Relaxed structures from a DFT study of these cases:
- (cyclopentadienyl)tris(dimethylamido)hafnium adsorbed on a full inhibitor layer of benzotriazole (bound by benzotriazole → C6H5N3*; 2.0 per nm²) on bare W(110)
- the reaction [C6H4N3]H* + HfCp(NMe2)3 → [C6H4N3]Hf(C5H5)(NMe2)2* + HNMe2 (HfCp(NMe2)3 = (cyclopentadienyl)tris(dimethylamido)hafnium) at a full inhibitor layer of benzotriazole (bound by benzotriazole → C6H5N3*; 2.0 per nm²) on bare W(110)
- the reaction HfCp(NMe2)3 → C11H22HfN3* + H* (by C-H scission; HfCp(NMe2)3 = (cyclopentadienyl)tris(dimethylamido)hafnium) at a full inhibitor layer of benzotriazole (bound by benzotriazole → C6H5N3*; 2.0 per nm²) on bare W(110)
- the reaction HfCp(NMe2)3 → Hf(C5H5)(NMe2)2* + NMe2* (HfCp(NMe2)3 = (cyclopentadienyl)tris(dimethylamido)hafnium) at a full inhibitor layer of benzotriazole (bound by benzotriazole → C6H5N3*; 2.0 per nm²) on bare W(110)
- (cyclopentadienyl)tris(dimethylamido)hafnium adsorbed on a full inhibitor layer of benzotriazole (bound by benzotriazole → C6H5N3*; 2.0 per nm²), less one molecule per cell, on bare W(110)
- the reaction HfCp(NMe2)3 → C11H22HfN3* + H* (by C-H scission; HfCp(NMe2)3 = (cyclopentadienyl)tris(dimethylamido)hafnium) at a full inhibitor layer of benzotriazole (bound by benzotriazole → C6H5N3*; 2.0 per nm²), less one molecule per cell, on bare W(110)

They can include metastable forms and reference structures, such as a clean host or a free molecule. Learned potentials proposed many of the starting structures, and made any amorphous part.

A slab (C29H38HfN12W84), relaxed in r2SCAN+rVV10 with the first 42 atoms held:
164
Lattice="12.9382 0 0 -5.9863 11.47 0 0 0 30" pbc="T T F"
W 3.862 0.273 6
W 11.586 0.819 6
W 6.373 1.365 6
W 1.159 1.912 6
W 8.883 2.458 6
W 3.669 3.004 6
W -1.545 3.55 6
W 6.179 4.096 6
W 0.965 4.643 6
W 8.69 5.189 6
W 3.476 5.735 6
W -1.738 6.281 6
W 5.986 6.827 6
W 0.772 7.374 6
W 8.497 7.92 6
W 3.283 8.466 6
W -1.931 9.012 6
W 5.793 9.558 6
W 0.579 10.104 6
W -4.635 10.651 6
W 3.09 11.197 6
W 0 0 8.235
W 7.724 0.546 8.235
W 2.51 1.092 8.235
W 10.235 1.639 8.235
W 5.021 2.185 8.235
W -0.193 2.731 8.235
W 7.531 3.277 8.235
W 2.317 3.823 8.235
W 10.042 4.37 8.235
W 4.828 4.916 8.235
W -0.386 5.462 8.235
W 7.338 6.008 8.235
W 2.124 6.554 8.235
W -3.09 7.101 8.235
W 4.635 7.647 8.235
W -0.579 8.193 8.235
W 7.145 8.739 8.235
W 1.931 9.285 8.235
W -3.283 9.832 8.235
W 4.441 10.378 8.235
W -0.772 10.924 8.235
W -1.744 6.313 10.439
W 3.848 0.278 10.494
W 11.593 0.799 10.473
W 6.351 1.372 10.459
W 1.175 1.927 10.503
W 8.888 2.443 10.47
W 3.661 2.976 10.463
W -1.547 3.536 10.472
W 6.173 4.092 10.469
W 0.98 4.648 10.486
W 8.701 5.189 10.464
W 3.476 5.715 10.472
W 5.981 6.836 10.465
W 0.761 7.363 10.491
W 8.521 7.91 10.457
W 3.275 8.468 10.482
W -1.922 9.013 10.484
W 5.767 9.552 10.457
W 0.57 10.09 10.476
W -4.626 10.663 10.465
W 3.119 11.197 10.451
W 7.733 0.468 12.509
W 7.156 8.806 12.499
W 0.038 0.044 12.62
W -0.256 2.712 12.627
W 10.029 4.441 12.618
W 4.806 4.826 12.603
W -0.498 5.385 12.604
W 2.518 1.148 12.743
W 5.139 2.143 12.726
W 7.58 3.263 12.699
W 7.302 6.006 12.684
W 2.132 6.542 12.713
W -3.172 7.16 12.735
W -0.592 8.143 12.725
W 1.923 9.302 12.658
W -0.795 10.904 12.745
W 10.27 1.607 12.806
W 2.312 3.831 12.776
W 4.613 7.623 12.771
W -3.269 9.88 12.756
W 4.44 10.353 12.802
N 9.392 3.033 13.945
N 5.503 6.202 13.945
N 1.206 7.888 13.924
N 9.654 0.321 14.437
N 1.757 5.26 14.364
N 5.261 8.936 14.403
C 7.565 9.92 14.507
C 6.687 8.759 14.64
C 1.37 10.828 14.567
C 8.229 0.516 14.66
C 7.578 1.8 14.701
N 2.394 2.267 14.709
N 8.209 3.049 14.715
H 0.065 3.263 14.67
C 0.374 5.406 14.719
N 6.705 6.215 14.7
C 7.339 7.468 14.688
C -0.46 4.232 14.808
C -0.079 10.9 14.847
H 7.045 10.872 14.757
C 5.306 0.744 14.862
C 6.113 1.945 14.858
H 4.123 3.432 14.934
C 8.803 7.34 14.87
N 0.286 7.89 14.941
C -3.339 8.535 14.895
C -3.933 9.861 14.861
H 1.865 9.9 14.887
H 0.553 1.311 15.126
H 2.371 5.481 15.144
H 10.2 0.419 15.293
H 4.323 0.782 15.31
C -0.119 6.631 15.33
H -2.355 8.465 15.339
H 4.718 8.846 15.262
H 5.86 2.757 15.535
C 3.32 2.973 15.532
H 9.123 6.488 15.461
H -0.506 10.113 15.458
H -3.532 10.604 15.543
C 1.4 1.742 15.658
H 4.188 6.267 15.728
C -1.521 4.206 15.76
H 10.843 3.299 15.887
H 2.727 3.811 16.026
H 1.856 0.968 16.294
H 3.745 2.298 16.329
H 1.026 2.528 16.33
C -1.088 6.52 16.337
C -1.76 5.314 16.549
C 4.183 6.149 16.805
H -1.365 7.413 16.884
H 6.321 5.764 17.175
H -2.529 5.262 17.314
H 2.041 6.442 17.379
H 5.888 0.959 17.483
C 5.331 5.898 17.585
H 7.494 2.786 17.684
C 3.063 6.238 17.676
Hf 3.837 3.887 17.847
H 0.93 4.371 18.001
H 4.239 1.156 18.092
C 5.289 1.412 18.282
N 5.494 2.859 18.337
C 6.902 3.143 18.538
H 7.078 4.21 18.642
H 0.268 2.88 18.65
C 1.006 3.67 18.838
C 4.923 5.807 18.941
N 2.344 3.107 18.961
C 3.522 6.03 18.999
H 5.565 0.943 19.236
H 7.274 2.639 19.44
H 0.706 4.201 19.753
H 5.562 5.607 19.788
H 1.742 1.307 19.88
H 2.914 6.033 19.891
C 2.405 2.163 20.059
H 3.419 1.79 20.199
H 2.085 2.634 20.999

A slab (C29H38HfN12W84), relaxed in r2SCAN+rVV10 with the first 42 atoms held:
164
Lattice="12.9382 0 0 -5.9863 11.47 0 0 0 30" pbc="T T F"
W 3.862 0.273 6
W 11.586 0.819 6
W 6.373 1.365 6
W 1.159 1.912 6
W 8.883 2.458 6
W 3.669 3.004 6
W -1.545 3.55 6
W 6.179 4.096 6
W 0.965 4.643 6
W 8.69 5.189 6
W 3.476 5.735 6
W -1.738 6.281 6
W 5.986 6.827 6
W 0.772 7.374 6
W 8.497 7.92 6
W 3.283 8.466 6
W -1.931 9.012 6
W 5.793 9.558 6
W 0.579 10.104 6
W -4.635 10.651 6
W 3.09 11.197 6
W 0 0 8.235
W 7.724 0.546 8.235
W 2.51 1.092 8.235
W 10.235 1.639 8.235
W 5.021 2.185 8.235
W -0.193 2.731 8.235
W 7.531 3.277 8.235
W 2.317 3.823 8.235
W 10.042 4.37 8.235
W 4.828 4.916 8.235
W -0.386 5.462 8.235
W 7.338 6.008 8.235
W 2.124 6.554 8.235
W -3.09 7.101 8.235
W 4.635 7.647 8.235
W -0.579 8.193 8.235
W 7.145 8.739 8.235
W 1.931 9.285 8.235
W -3.283 9.832 8.235
W 4.441 10.378 8.235
W -0.772 10.924 8.235
W 3.672 2.986 10.437
W -1.74 6.309 10.443
W 3.853 0.275 10.479
W 11.595 0.807 10.494
W 6.348 1.374 10.459
W 1.166 1.92 10.486
W 8.892 2.443 10.466
W -1.542 3.533 10.48
W 6.171 4.094 10.471
W 0.982 4.642 10.485
W 8.7 5.188 10.464
W 3.483 5.719 10.463
W 5.984 6.851 10.48
W 0.763 7.365 10.492
W 8.515 7.912 10.465
W 3.274 8.471 10.488
W -1.924 9.007 10.486
W 5.768 9.564 10.46
W 0.57 10.088 10.482
W -4.641 10.642 10.468
W 3.117 11.204 10.455
W 7.704 0.484 12.508
W 0.057 0.072 12.642
W 2.543 1.117 12.603
W 10.032 4.434 12.612
W 4.825 4.83 12.619
W -0.483 5.369 12.616
W 7.129 8.847 12.601
W -0.198 2.704 12.697
W 7.568 3.262 12.692
W 2.343 3.829 12.69
W 7.304 6.006 12.677
W 2.144 6.524 12.712
W -3.165 7.154 12.734
W -0.584 8.127 12.723
W 1.922 9.298 12.662
W -3.258 9.859 12.748
W 10.258 1.61 12.809
W 5.087 2.164 12.755
W 4.642 7.579 12.753
W 4.451 10.356 12.821
W -0.8 10.921 12.766
N 9.364 3.042 13.945
N 1.211 7.859 13.923
N 5.55 6.206 13.978
N 5.531 8.955 14.045
N 1.826 5.174 14.342
N 9.567 0.34 14.434
C 7.703 9.959 14.524
C 7.456 7.477 14.632
C 1.262 10.87 14.574
C 8.139 0.543 14.658
C 7.509 1.843 14.707
N 8.171 3.076 14.709
H 0.267 3.166 14.694
C 0.45 5.32 14.714
N 6.79 6.226 14.704
C 6.789 8.801 14.719
C -0.345 4.117 14.811
H -5.701 10.948 14.761
C 5.228 0.82 14.935
C 6.047 1.996 14.898
C 8.913 7.338 14.858
N 0.275 7.825 14.93
C -3.224 8.537 14.878
C -3.803 9.871 14.873
H 1.737 9.923 14.87
C -0.184 10.959 14.876
H 2.456 5.282 15.133
H 10.104 0.535 15.276
C -0.087 6.542 15.306
H -2.23 8.455 15.299
H 4.248 0.912 15.392
H 5.751 2.862 15.48
H 9.234 6.492 15.458
H -0.609 10.169 15.488
H -3.364 10.623 15.522
C -1.398 4.06 15.763
H 5.098 7.544 15.77
H 10.992 3.136 15.893
H 2.734 7.472 15.873
H 5.784 11.424 16.022
H 4.01 5.543 16.166
H 3.399 9.067 16.19
C -1.067 6.397 16.301
C -1.687 5.171 16.534
C 3.328 8.053 16.582
N 4.69 7.471 16.708
H 1.058 0.398 16.791
H -1.374 7.281 16.848
H 5.567 5.562 16.973
C 4.58 6.015 16.969
H 7.728 6.196 17.038
H 4.684 10.445 17
C 5.541 11.138 17.053
H -2.459 5.105 17.293
H -3.803 8.452 17.341
H 11.174 0.558 17.593
H 2.84 8.065 17.555
N 6.681 10.519 17.707
C -5.135 11.425 17.774
H 4.07 5.848 17.918
C 7.757 6.813 17.927
C 8.508 7.997 18.094
Hf 6.085 8.662 18.141
H -4.237 10.908 18.108
H 0.646 0.785 18.465
C 7.024 6.592 19.123
H 6.36 5.761 19.313
C 8.228 8.515 19.383
N 4.624 9.068 19.493
H 4.83 11.154 19.631
H 4.245 7.012 19.773
H -4.308 9.421 19.808
C 7.319 7.64 20.024
H 3.198 10.55 19.976
H 2.867 8.064 20.106
C 4.271 10.341 20.09
C 3.96 7.983 20.187
H 6.91 7.763 21.016
H 4.491 10.346 21.167
H 4.208 7.971 21.26

A slab (C27H31HfN11W84), relaxed in r2SCAN+rVV10 with the first 42 atoms held:
154
Lattice="12.9382 0 0 -5.9863 11.47 0 0 0 30" pbc="T T F"
W 3.862 0.273 6
W 11.586 0.819 6
W 6.373 1.365 6
W 1.159 1.912 6
W 8.883 2.458 6
W 3.669 3.004 6
W -1.545 3.55 6
W 6.179 4.096 6
W 0.965 4.643 6
W 8.69 5.189 6
W 3.476 5.735 6
W -1.738 6.281 6
W 5.986 6.827 6
W 0.772 7.374 6
W 8.497 7.92 6
W 3.283 8.466 6
W -1.931 9.012 6
W 5.793 9.558 6
W 0.579 10.104 6
W -4.635 10.651 6
W 3.09 11.197 6
W 0 0 8.235
W 7.724 0.546 8.235
W 2.51 1.092 8.235
W 10.235 1.639 8.235
W 5.021 2.185 8.235
W -0.193 2.731 8.235
W 7.531 3.277 8.235
W 2.317 3.823 8.235
W 10.042 4.37 8.235
W 4.828 4.916 8.235
W -0.386 5.462 8.235
W 7.338 6.008 8.235
W 2.124 6.554 8.235
W -3.09 7.101 8.235
W 4.635 7.647 8.235
W -0.579 8.193 8.235
W 7.145 8.739 8.235
W 1.931 9.285 8.235
W -3.283 9.832 8.235
W 4.441 10.378 8.235
W -0.772 10.924 8.235
W 3.673 2.985 10.436
W -1.743 6.313 10.444
W 3.853 0.275 10.481
W 11.596 0.808 10.487
W 6.349 1.373 10.462
W 1.168 1.92 10.484
W 8.893 2.445 10.466
W -1.54 3.535 10.477
W 6.172 4.093 10.472
W 0.982 4.643 10.483
W 8.703 5.189 10.464
W 3.483 5.716 10.46
W 5.984 6.848 10.479
W 0.764 7.366 10.489
W 8.508 7.916 10.479
W 3.273 8.47 10.483
W -1.927 9.008 10.486
W 5.772 9.558 10.465
W 0.568 10.089 10.484
W -4.644 10.641 10.471
W 3.121 11.202 10.454
W 7.714 0.482 12.508
W 0.058 0.073 12.636
W 2.553 1.122 12.601
W 10.037 4.439 12.61
W 4.826 4.825 12.618
W -0.479 5.374 12.613
W 7.108 8.849 12.63
W -0.195 2.708 12.688
W 7.575 3.259 12.695
W 2.345 3.826 12.691
W 7.302 6.016 12.672
W 2.144 6.522 12.705
W 4.638 7.582 12.742
W -0.587 8.128 12.722
W 1.924 9.297 12.661
W 10.276 1.618 12.801
W 5.094 2.159 12.763
W -3.164 7.158 12.752
W -3.265 9.855 12.753
W 4.441 10.367 12.799
W -0.799 10.917 12.769
N 9.379 3.042 13.936
N 1.212 7.861 13.911
N 5.559 6.202 13.956
N 5.488 8.964 14.067
N 1.842 5.176 14.34
N 9.611 0.327 14.393
C 7.718 9.992 14.474
C 7.461 7.461 14.593
C 1.318 10.851 14.576
C 8.19 0.528 14.655
C 7.547 1.825 14.706
N 8.193 3.065 14.705
H 0.261 3.175 14.691
C 0.467 5.327 14.716
N 6.778 6.223 14.693
H -5.695 10.97 14.746
C -0.339 4.134 14.804
C 6.77 8.805 14.796
C 5.272 0.793 14.945
C 6.084 1.973 14.901
C 8.908 7.34 14.876
N 0.273 7.833 14.91
C -3.238 8.545 14.892
C -3.802 9.888 14.872
H 1.812 9.914 14.884
C -0.13 10.938 14.874
H 2.482 5.296 15.122
H 10.196 0.332 15.231
C -0.08 6.55 15.295
H -2.248 8.467 15.321
H 4.299 0.878 15.413
H 5.791 2.834 15.49
H 9.208 6.509 15.507
H -0.556 10.142 15.476
H -3.372 10.636 15.532
H 4.173 7.05 15.632
C -1.418 4.092 15.724
H 10.95 3.181 15.83
H 2.455 7.336 15.915
H -0.367 1.555 16.331
C -1.067 6.415 16.285
C 3.439 7.333 16.393
C -1.704 5.199 16.504
H 0.634 0.163 16.747
H -1.362 7.3 16.834
Hf 5.647 9.266 16.774
N 5.502 11.31 16.921
C -0.28 0.7 17.013
N 3.732 8.634 16.959
H 10.217 1.528 17.067
H 3.438 6.549 17.17
H 7.154 6.509 17.186
H -4.172 8.66 17.234
H -2.486 5.134 17.252
H 3.426 11.446 17.288
C 10.334 0.522 17.494
H 1.798 9.046 17.683
C 7.009 7.399 17.782
C 7.857 8.541 17.802
H -0.149 1.097 18.031
C 2.825 8.915 18.052
H 10.433 0.65 18.583
H 3.107 9.823 18.587
C 5.932 7.645 18.658
C 7.293 9.488 18.677
H 2.807 8.088 18.78
H 5.109 6.975 18.856
H -5.243 10.462 18.907
C 6.087 8.948 19.192
H 5.418 9.436 19.886

A slab (C23H33HfN9W84), relaxed in r2SCAN+rVV10 with the first 42 atoms held:
150
Lattice="12.9382 0 0 -5.9863 11.47 0 0 0 27.5" pbc="T T F"
W 3.862 0.273 6
W 11.586 0.819 6
W 6.373 1.365 6
W 1.159 1.912 6
W 8.883 2.458 6
W 3.669 3.004 6
W -1.545 3.55 6
W 6.179 4.096 6
W 0.965 4.643 6
W 8.69 5.189 6
W 3.476 5.735 6
W -1.738 6.281 6
W 5.986 6.827 6
W 0.772 7.374 6
W 8.497 7.92 6
W 3.283 8.466 6
W -1.931 9.012 6
W 5.793 9.558 6
W 0.579 10.104 6
W -4.635 10.651 6
W 3.09 11.197 6
W 0 0 8.235
W 7.724 0.546 8.235
W 2.51 1.092 8.235
W 10.235 1.639 8.235
W 5.021 2.185 8.235
W -0.193 2.731 8.235
W 7.531 3.277 8.235
W 2.317 3.823 8.235
W 10.042 4.37 8.235
W 4.828 4.916 8.235
W -0.386 5.462 8.235
W 7.338 6.008 8.235
W 2.124 6.554 8.235
W -3.09 7.101 8.235
W 4.635 7.647 8.235
W -0.579 8.193 8.235
W 7.145 8.739 8.235
W 1.931 9.285 8.235
W -3.283 9.832 8.235
W 4.441 10.378 8.235
W -0.772 10.924 8.235
W 3.662 2.998 10.445
W -1.734 6.282 10.444
W -4.634 10.642 10.447
W 3.851 0.28 10.482
W 11.598 0.811 10.489
W 6.347 1.383 10.461
W 1.169 1.92 10.485
W 8.895 2.448 10.475
W -1.537 3.544 10.507
W 6.165 4.098 10.481
W 0.96 4.63 10.465
W 8.701 5.184 10.477
W 3.465 5.738 10.497
W 5.972 6.833 10.479
W 0.762 7.358 10.482
W 8.521 7.899 10.459
W 3.28 8.49 10.469
W -1.921 9.003 10.479
W 5.762 9.549 10.464
W 0.577 10.109 10.452
W 3.121 11.204 10.463
W 7.714 0.486 12.502
W 7.157 8.79 12.496
W 0.044 0.022 12.628
W 2.551 1.092 12.576
W 10.031 4.444 12.612
W 4.811 4.842 12.633
W 2.12 6.611 12.606
W -0.623 8.194 12.593
W 1.884 9.253 12.626
W 5.094 2.15 12.748
W -0.172 2.703 12.728
W 7.573 3.261 12.715
W -0.416 5.461 12.75
W 7.301 6.012 12.712
W -3.169 7.131 12.739
W 10.281 1.614 12.817
W 2.344 3.833 12.753
W 4.579 7.655 12.827
W -3.267 9.836 12.762
W 4.439 10.373 12.811
W -0.795 10.913 12.762
N 9.398 3.046 13.973
N 5.475 6.231 13.976
N 9.606 0.304 14.423
N 5.264 8.972 14.425
C 7.593 9.922 14.491
C 1.3 10.817 14.498
C 8.18 0.497 14.644
C 1.388 5.476 14.551
C 6.692 8.776 14.638
C 7.546 1.797 14.711
N 8.192 3.042 14.72
N 6.677 6.23 14.717
C 7.323 7.475 14.709
H 7.112 10.903 14.746
C 0.942 3.169 14.771
C -0.372 3.917 14.753
H 1.929 6.401 14.832
H 1.783 9.839 14.753
C 5.271 0.754 14.926
C 6.08 1.942 14.895
C 2.058 4.166 14.864
C -0.086 5.389 14.858
C 8.787 7.324 14.893
C -3.334 8.503 14.923
C -3.906 9.842 14.863
C -0.137 10.891 14.864
H 1.029 2.195 15.235
H -1.278 3.509 15.182
H 10.142 0.387 15.287
H 4.734 8.896 15.293
H 4.299 0.827 15.398
H -2.364 8.42 15.402
H 5.784 2.79 15.506
H 2.915 4.085 15.528
H -0.663 6.061 15.49
H 9.079 6.466 15.491
H -0.538 10.132 15.528
H -3.507 10.597 15.534
H 3.045 2.314 16.443
H 0.617 7.574 16.539
H 2.343 7.94 16.64
Hf 0.772 4.537 16.954
H 10.123 3.69 17.129
C 1.488 7.526 17.201
H 2.321 0.998 17.38
C 2.68 2.039 17.434
H 11.506 2.603 17.366
N 1.749 6.174 17.654
C 10.991 3.481 17.773
N 1.638 2.936 17.892
N -1.041 4.612 17.864
H -2.555 6.096 17.87
H 3.807 6.505 18.017
H 1.296 8.203 18.047
H 3.543 2.043 18.114
C -1.686 5.763 18.459
C 2.904 6.144 18.533
H -0.984 6.596 18.536
H 10.608 3.199 18.764
H 3.096 5.128 18.88
H 0.793 1.49 19.194
C 1.182 2.52 19.211
H 2.75 6.786 19.412
H -2.051 5.539 19.472
H 0.393 3.179 19.574
H 2.007 2.541 19.938

A slab (C23H33HfN9W84), relaxed in r2SCAN+rVV10 with the first 42 atoms held:
150
Lattice="12.9382 0 0 -5.9863 11.47 0 0 0 27.5" pbc="T T F"
W 3.862 0.273 6
W 11.586 0.819 6
W 6.373 1.365 6
W 1.159 1.912 6
W 8.883 2.458 6
W 3.669 3.004 6
W -1.545 3.55 6
W 6.179 4.096 6
W 0.965 4.643 6
W 8.69 5.189 6
W 3.476 5.735 6
W -1.738 6.281 6
W 5.986 6.827 6
W 0.772 7.374 6
W 8.497 7.92 6
W 3.283 8.466 6
W -1.931 9.012 6
W 5.793 9.558 6
W 0.579 10.104 6
W -4.635 10.651 6
W 3.09 11.197 6
W 0 0 8.235
W 7.724 0.546 8.235
W 2.51 1.092 8.235
W 10.235 1.639 8.235
W 5.021 2.185 8.235
W -0.193 2.731 8.235
W 7.531 3.277 8.235
W 2.317 3.823 8.235
W 10.042 4.37 8.235
W 4.828 4.916 8.235
W -0.386 5.462 8.235
W 7.338 6.008 8.235
W 2.124 6.554 8.235
W -3.09 7.101 8.235
W 4.635 7.647 8.235
W -0.579 8.193 8.235
W 7.145 8.739 8.235
W 1.931 9.285 8.235
W -3.283 9.832 8.235
W 4.441 10.378 8.235
W -0.772 10.924 8.235
W 3.665 3.003 10.444
W -1.732 6.286 10.444
W 0.579 10.113 10.447
W 3.852 0.283 10.479
W 11.59 0.795 10.47
W 6.348 1.387 10.459
W 1.169 1.927 10.483
W 8.896 2.452 10.478
W -1.534 3.546 10.498
W 6.167 4.101 10.477
W 0.972 4.654 10.466
W 8.703 5.187 10.48
W 3.469 5.742 10.505
W 5.974 6.838 10.474
W 0.762 7.364 10.486
W 8.522 7.903 10.461
W 3.272 8.476 10.488
W -1.92 9.005 10.481
W 5.762 9.551 10.463
W -4.632 10.646 10.452
W 3.121 11.206 10.464
W 7.712 0.495 12.497
W 7.157 8.798 12.503
W 0.046 0.035 12.627
W 2.549 1.094 12.593
W -0.198 2.682 12.609
W 10.055 4.443 12.63
W 4.833 4.84 12.613
W -0.62 8.195 12.575
W 1.89 9.266 12.627
W 5.101 2.152 12.741
W 7.566 3.273 12.712
W 2.352 3.826 12.744
W 7.295 6.024 12.713
W 2.103 6.587 12.723
W -3.162 7.133 12.742
W 10.289 1.633 12.828
W -0.412 5.446 12.756
W 4.587 7.674 12.818
W -3.262 9.841 12.765
W 4.446 10.384 12.813
W -0.789 10.92 12.762
N 9.392 3.056 13.977
N 5.468 6.239 13.971
N 9.607 0.316 14.425
N 5.269 8.983 14.424
C 7.597 9.932 14.503
C 1.293 10.832 14.492
C 8.178 0.51 14.64
C 0.49 3.856 14.566
C 6.696 8.786 14.644
C 7.544 1.809 14.712
N 8.189 3.055 14.717
C 2.284 5.383 14.734
N 6.673 6.24 14.718
C 7.323 7.483 14.71
H 1.778 9.853 14.748
C 1.975 3.922 14.847
C 0.986 6.158 14.771
H 7.12 10.911 14.76
C 5.264 0.777 14.92
C 6.081 1.957 14.895
H -0.062 2.94 14.859
C -0.141 5.183 14.885
C 8.786 7.33 14.897
C -3.333 8.508 14.933
C -3.903 9.847 14.869
C -0.147 10.909 14.861
H 3.199 5.77 15.16
H 0.908 7.135 15.236
H 10.137 0.392 15.293
H 4.735 8.902 15.289
H 4.292 0.859 15.395
H -2.361 8.421 15.406
H 5.785 2.813 15.493
H 2.524 3.273 15.528
H -1.041 5.338 15.467
H 9.077 6.471 15.493
H -0.544 10.154 15.534
H -3.498 10.605 15.534
H 1.315 1.702 16.116
H 2.805 7.342 16.872
Hf 1.082 4.843 16.954
H 4.412 6.597 16.98
H -0.06 1.113 17.051
C 0.894 1.66 17.123
H -1.886 4.795 17.395
H -2.233 6.537 17.416
C 3.45 6.722 17.504
H 1.565 1.049 17.745
N 0.701 2.979 17.696
N 2.826 5.447 17.802
C -1.676 5.732 17.922
N -0.252 6 17.982
H 4.65 4.452 18.205
H -0.455 8.079 18.338
H 3.65 7.292 18.423
C 3.671 4.646 18.668
C 0.018 7.183 18.771
H 1.091 7.363 18.841
H 3.198 3.686 18.88
H -2.103 5.632 18.931
H -0.849 2.325 18.987
C 0.117 2.849 19.025
H -0.042 3.828 19.477
H 3.86 5.154 19.625
H 0.776 2.269 19.688
H -0.375 7.081 19.794

A slab (C23H33HfN9W84), relaxed in r2SCAN+rVV10 with the first 42 atoms held:
150
Lattice="12.9382 0 0 -5.9863 11.47 0 0 0 27.5" pbc="T T F"
W 3.862 0.273 6
W 11.586 0.819 6
W 6.373 1.365 6
W 1.159 1.912 6
W 8.883 2.458 6
W 3.669 3.004 6
W -1.545 3.55 6
W 6.179 4.096 6
W 0.965 4.643 6
W 8.69 5.189 6
W 3.476 5.735 6
W -1.738 6.281 6
W 5.986 6.827 6
W 0.772 7.374 6
W 8.497 7.92 6
W 3.283 8.466 6
W -1.931 9.012 6
W 5.793 9.558 6
W 0.579 10.104 6
W -4.635 10.651 6
W 3.09 11.197 6
W 0 0 8.235
W 7.724 0.546 8.235
W 2.51 1.092 8.235
W 10.235 1.639 8.235
W 5.021 2.185 8.235
W -0.193 2.731 8.235
W 7.531 3.277 8.235
W 2.317 3.823 8.235
W 10.042 4.37 8.235
W 4.828 4.916 8.235
W -0.386 5.462 8.235
W 7.338 6.008 8.235
W 2.124 6.554 8.235
W -3.09 7.101 8.235
W 4.635 7.647 8.235
W -0.579 8.193 8.235
W 7.145 8.739 8.235
W 1.931 9.285 8.235
W -3.283 9.832 8.235
W 4.441 10.378 8.235
W -0.772 10.924 8.235
W 3.848 0.28 10.486
W 11.589 0.802 10.475
W 6.342 1.39 10.462
W 1.155 1.91 10.472
W 8.893 2.455 10.474
W 3.663 2.998 10.454
W -1.542 3.535 10.489
W 6.166 4.104 10.481
W 0.972 4.647 10.466
W 8.706 5.189 10.484
W 3.484 5.753 10.479
W -1.725 6.293 10.473
W 5.977 6.839 10.473
W 0.765 7.363 10.489
W 8.529 7.902 10.47
W 3.276 8.481 10.467
W -1.916 9.006 10.499
W 5.763 9.553 10.457
W 0.569 10.103 10.457
W -4.632 10.646 10.456
W 3.116 11.212 10.455
W 7.705 0.503 12.492
W 7.142 8.801 12.496
W 0.034 0.034 12.612
W 2.545 1.09 12.621
W 2.358 3.794 12.585
W 10.075 4.444 12.643
W 4.805 4.85 12.643
W 1.917 9.277 12.605
W -0.155 2.719 12.66
W 7.579 3.291 12.715
W -0.382 5.405 12.71
W 7.28 6.017 12.715
W 2.118 6.599 12.667
W -0.527 8.187 12.679
W 10.274 1.632 12.806
W 5.083 2.174 12.763
W -3.188 7.16 12.798
W 4.574 7.66 12.81
W -3.261 9.867 12.751
W 4.421 10.386 12.798
W -0.783 10.911 12.786
H -2.094 5.759 13.774
N 9.389 3.046 13.968
N 5.476 6.253 13.975
N 9.589 0.321 14.413
C 0.43 6.401 14.425
N 5.196 8.984 14.413
C 7.471 9.996 14.477
C 1.266 10.855 14.507
C 8.162 0.525 14.633
C 6.62 8.818 14.64
C 7.539 1.826 14.713
N 8.194 3.062 14.718
N 6.68 6.278 14.721
C 7.289 7.539 14.72
H 6.946 10.957 14.723
H 0.163 2.538 14.78
H 1.738 9.879 14.761
C 5.251 0.822 14.927
C 6.079 1.993 14.892
C 8.756 7.445 14.898
C -4.039 9.971 14.851
C -0.169 10.954 14.878
H 2.346 5.322 15.018
C 1.774 6.243 15.028
C -3.426 8.671 14.955
C -0.136 7.554 15.14
H -1.188 7.794 15.119
H 10.122 0.404 15.279
H 4.653 8.902 15.272
H 4.282 0.915 15.405
H -1.35 3.297 15.415
H 5.792 2.856 15.484
H 9.092 6.623 15.522
H -2.505 8.659 15.517
H -0.589 10.203 15.537
H -3.661 10.764 15.489
C -0.412 2.834 15.719
H 2.25 2.821 16.041
C 1.946 7.23 16.048
C 0.797 8.016 16.12
H -0.634 1.861 16.192
N 0.383 3.678 16.546
H 10.19 3.864 16.744
H 2.811 7.295 16.692
Hf -0.029 5.678 16.761
H 0.629 8.819 16.827
C 1.626 3.04 16.927
H 8.94 5.086 16.898
N -2.017 5.779 17.237
C 9.903 4.75 17.308
H 1.443 2.085 17.442
H 2.198 3.686 17.595
H -3.358 7.381 17.618
H -1.654 7.739 17.938
C -2.417 6.953 17.992
H 9.72 4.443 18.351
N 0.78 5.957 18.62
H 1.966 7.696 18.617
H -0.405 4.277 19.12
H -2.564 6.718 19.058
C 1.636 6.907 19.29
C 0.26 5.002 19.593
H 2.532 6.423 19.709
H 1.076 4.44 20.071
H 1.113 7.386 20.132
H -0.302 5.508 20.391
